Relaxed structures from a DFT study of the etch step (*Si)(*SiF)SiF2 + H(g) → (*Si)SiHF2 + *SiF• (H• breaking the Si-Si chain bond; once the site has reacted with 1 F2) on Si(110), with one F on each top Si atom

They can include metastable forms, forms that only their symmetry keeps from distorting, and reference structures, such as a clean host or a free molecule. Many lattices were held, and may come from another functional. Learned potentials proposed many of the starting structures, and made any amorphous part.

A slab (14 F, 13 H and 60 Si atoms, net moment 1 μB), relaxed in r2SCAN+rVV10 with the first 24 atoms held:
87
Lattice="11.531 0 0 0 10.8715 0 0 0 25" pbc="T T F"
H 0 0.874 6
H 3.844 0.874 6
H 7.687 0.874 6
H 1.922 3.203 6
H 5.766 3.203 6
H 9.609 3.203 6
H 0 6.309 6
H 3.844 6.309 6
H 7.687 6.309 6
H 1.922 8.639 6
H 5.766 8.639 6
H 9.609 8.639 6
Si 0 0 7.214
Si 3.844 0 7.214
Si 7.687 0 7.214
Si 1.922 4.077 7.214
Si 5.766 4.077 7.214
Si 9.609 4.077 7.214
Si 0 5.436 7.214
Si 3.844 5.436 7.214
Si 7.687 5.436 7.214
Si 1.922 9.513 7.214
Si 5.766 9.513 7.214
Si 9.609 9.513 7.214
Si 0.002 1.385 9.101
Si 3.858 1.367 9.13
Si 7.681 1.36 9.132
Si 1.936 2.717 9.114
Si 9.598 2.715 9.12
Si 3.854 6.788 9.123
Si 7.678 6.784 9.131
Si 11.53 6.789 9.12
Si 1.925 8.145 9.113
Si 9.605 8.143 9.119
Si 5.766 8.154 9.125
Si 5.774 2.738 9.182
Si 0 0.028 10.997
Si 3.847 0.009 11.048
Si 1.937 4.068 11.03
Si 9.591 4.057 11.045
Si 3.857 5.425 11.038
Si 11.526 5.386 11.006
Si 1.915 9.547 10.989
Si 5.765 9.527 11.031
Si 9.629 9.545 11.001
Si 7.689 10.869 11.047
Si 7.689 5.435 11.062
Si 5.771 4.065 11.174
Si 1.902 8.139 12.841
Si 11.518 1.368 12.92
Si 1.919 2.693 12.931
Si 0.019 6.758 12.885
Si 3.854 6.853 12.885
Si 7.752 6.903 12.89
Si 9.695 8.189 12.896
Si 3.83 1.3 13.019
Si 7.67 1.288 13.013
Si 9.566 2.696 12.966
Si 5.783 8.205 12.961
Si 5.751 2.676 13.136
Si 3.702 5.458 14.711
Si 0.043 0.001 14.816
Si 1.859 4.07 14.821
Si 11.496 5.431 14.817
Si 1.864 9.402 14.78
Si 9.707 9.493 14.844
Si 9.588 4.082 14.867
Si 7.918 5.742 14.899
Si 5.755 9.501 14.946
Si 3.742 10.741 14.924
Si 7.755 10.749 14.934
F 6.358 5.371 15.167
Si 5.778 3.032 15.501
F 5.589 1.495 15.921
F 1.819 8.416 16.048
F 0.093 0.933 16.12
F 3.917 6.234 16.094
F 11.491 6.342 16.136
F 8.226 6.694 16.128
F 1.962 3.185 16.154
F 9.771 3.191 16.183
F 7.209 3.297 16.153
F 5.77 8.456 16.167
F 9.877 8.64 16.19
F 3.338 0.658 16.268
F 8.009 0.719 16.278
H 4.754 3.749 16.273

A slab (14 F, 13 H and 60 Si atoms, net moment 1 μB), relaxed in r2SCAN+rVV10 with the first 24 atoms held:
87
Lattice="11.531 0 0 0 10.8715 0 0 0 25" pbc="T T F"
H 0 0.874 6
H 3.844 0.874 6
H 7.687 0.874 6
H 1.922 3.203 6
H 5.766 3.203 6
H 9.609 3.203 6
H 0 6.309 6
H 3.844 6.309 6
H 7.687 6.309 6
H 1.922 8.639 6
H 5.766 8.639 6
H 9.609 8.639 6
Si 0 0 7.214
Si 3.844 0 7.214
Si 7.687 0 7.214
Si 1.922 4.077 7.214
Si 5.766 4.077 7.214
Si 9.609 4.077 7.214
Si 0 5.436 7.214
Si 3.844 5.436 7.214
Si 7.687 5.436 7.214
Si 1.922 9.513 7.214
Si 5.766 9.513 7.214
Si 9.609 9.513 7.214
Si 0.008 1.36 9.118
Si 7.688 1.352 9.129
Si 1.927 2.718 9.127
Si 5.768 2.707 9.111
Si 9.608 2.708 9.123
Si -0.001 6.791 9.127
Si 3.844 6.804 9.118
Si 7.684 6.801 9.127
Si 1.918 8.152 9.122
Si 5.763 8.162 9.128
Si 9.613 8.155 9.138
Si 3.842 1.35 9.151
Si 0.013 0.003 11.031
Si 1.934 4.083 11.042
Si 5.76 4.078 11.013
Si 9.6 4.08 11.029
Si 3.852 5.431 11.018
Si 7.688 5.435 11.041
Si 11.523 5.421 11.038
Si 5.759 9.528 11.044
Si 7.695 10.865 11.048
Si 1.922 9.488 11.052
Si 9.626 9.527 11.056
Si 3.826 10.866 11.091
Si 5.713 2.62 12.814
Si -0.001 1.428 12.897
Si 7.713 6.85 12.916
Si 1.929 8.064 12.933
Si 5.768 8.156 12.946
Si 7.668 1.366 12.957
Si 1.939 2.739 12.967
Si 9.573 2.747 12.957
Si 3.895 6.727 12.962
Si 11.502 6.771 12.955
Si 9.636 8.219 13.012
Si 3.808 1.302 13.071
Si 0.054 0.078 14.782
Si 1.848 9.438 14.813
Si 7.661 0.02 14.887
Si 1.91 4.102 14.882
Si 9.587 4.066 14.908
Si 11.518 5.41 14.878
Si 5.793 9.481 14.885
Si 9.658 9.669 14.926
Si 3.835 5.45 14.954
Si 8.066 5.852 15.002
Si 3.794 10.694 14.969
F 6.72 3.437 15.456
F 8.887 6.943 15.827
F 4.479 2.542 15.851
F 6.714 5.853 15.888
Si 5.284 3.912 16.012
F 0.141 1 16.095
F 3.687 6.592 16.087
F 7.586 0.928 16.209
F 9.553 3.103 16.186
F 1.85 3.192 16.206
F 0.026 6.335 16.188
F 5.907 8.516 16.166
F 1.698 8.567 16.15
F 9.84 9.081 16.406
F 3.634 0.373 16.466
H 5.395 4.218 17.445

A slab (14 F, 13 H and 60 Si atoms, net moment 1 μB), relaxed in r2SCAN+rVV10 with the first 24 atoms held:
87
Lattice="11.531 0 0 0 10.8715 0 0 0 25" pbc="T T F"
H 0 0.874 6
H 3.844 0.874 6
H 7.687 0.874 6
H 1.922 3.203 6
H 5.766 3.203 6
H 9.609 3.203 6
H 0 6.31 6
H 3.844 6.31 6
H 7.687 6.31 6
H 1.922 8.639 6
H 5.766 8.639 6
H 9.609 8.639 6
Si 0 0 7.214
Si 3.844 0 7.214
Si 7.687 0 7.214
Si 1.922 4.077 7.214
Si 5.766 4.077 7.214
Si 9.609 4.077 7.214
Si 0 5.436 7.214
Si 3.844 5.436 7.214
Si 7.687 5.436 7.214
Si 1.922 9.513 7.214
Si 5.766 9.513 7.214
Si 9.609 9.513 7.214
Si -0.001 1.388 9.099
Si 3.857 1.367 9.132
Si 7.679 1.36 9.132
Si 1.935 2.718 9.116
Si 9.595 2.718 9.12
Si 3.852 6.786 9.125
Si 7.677 6.784 9.134
Si 11.529 6.787 9.123
Si 1.924 8.144 9.112
Si 9.605 8.142 9.117
Si 5.764 8.153 9.126
Si 5.772 2.739 9.184
Si 3.843 0.006 11.048
Si 11.527 0.031 10.994
Si 1.937 4.066 11.035
Si 9.591 4.058 11.047
Si 3.856 5.424 11.042
Si 11.527 5.387 11.012
Si 1.908 9.549 10.986
Si 5.762 9.525 11.032
Si 9.625 9.546 10.995
Si 7.686 10.869 11.046
Si 7.688 5.435 11.069
Si 5.771 4.064 11.178
Si 1.9 8.142 12.837
Si 11.517 1.363 12.922
Si 1.919 2.69 12.938
Si 0.016 6.76 12.892
Si 3.848 6.855 12.887
Si 7.752 6.905 12.898
Si 9.693 8.191 12.888
Si 3.829 1.296 13.02
Si 7.671 1.285 13.014
Si 9.566 2.695 12.966
Si 5.781 8.205 12.965
Si 5.751 2.672 13.14
Si 3.687 5.461 14.713
Si 1.847 4.069 14.827
Si 11.486 5.431 14.824
Si 1.866 9.4 14.779
Si 9.706 9.486 14.839
Si 0.041 10.867 14.82
Si 9.579 4.08 14.867
Si 7.903 5.731 14.903
Si 3.743 10.741 14.928
Si 7.759 10.748 14.935
Si 5.757 9.501 14.95
F 6.337 5.356 15.136
Si 5.771 3.025 15.509
F 5.605 1.485 15.928
F 1.82 8.399 16.035
F 0.089 0.927 16.124
F 3.907 6.239 16.094
F 1.942 3.191 16.164
F 9.757 3.183 16.18
F 7.182 3.32 16.189
F 11.488 6.328 16.152
F 8.192 6.662 16.152
F 5.772 8.458 16.172
F 9.865 8.607 16.169
F 3.339 0.672 16.263
F 8.022 0.726 16.273
H 4.716 3.727 16.254
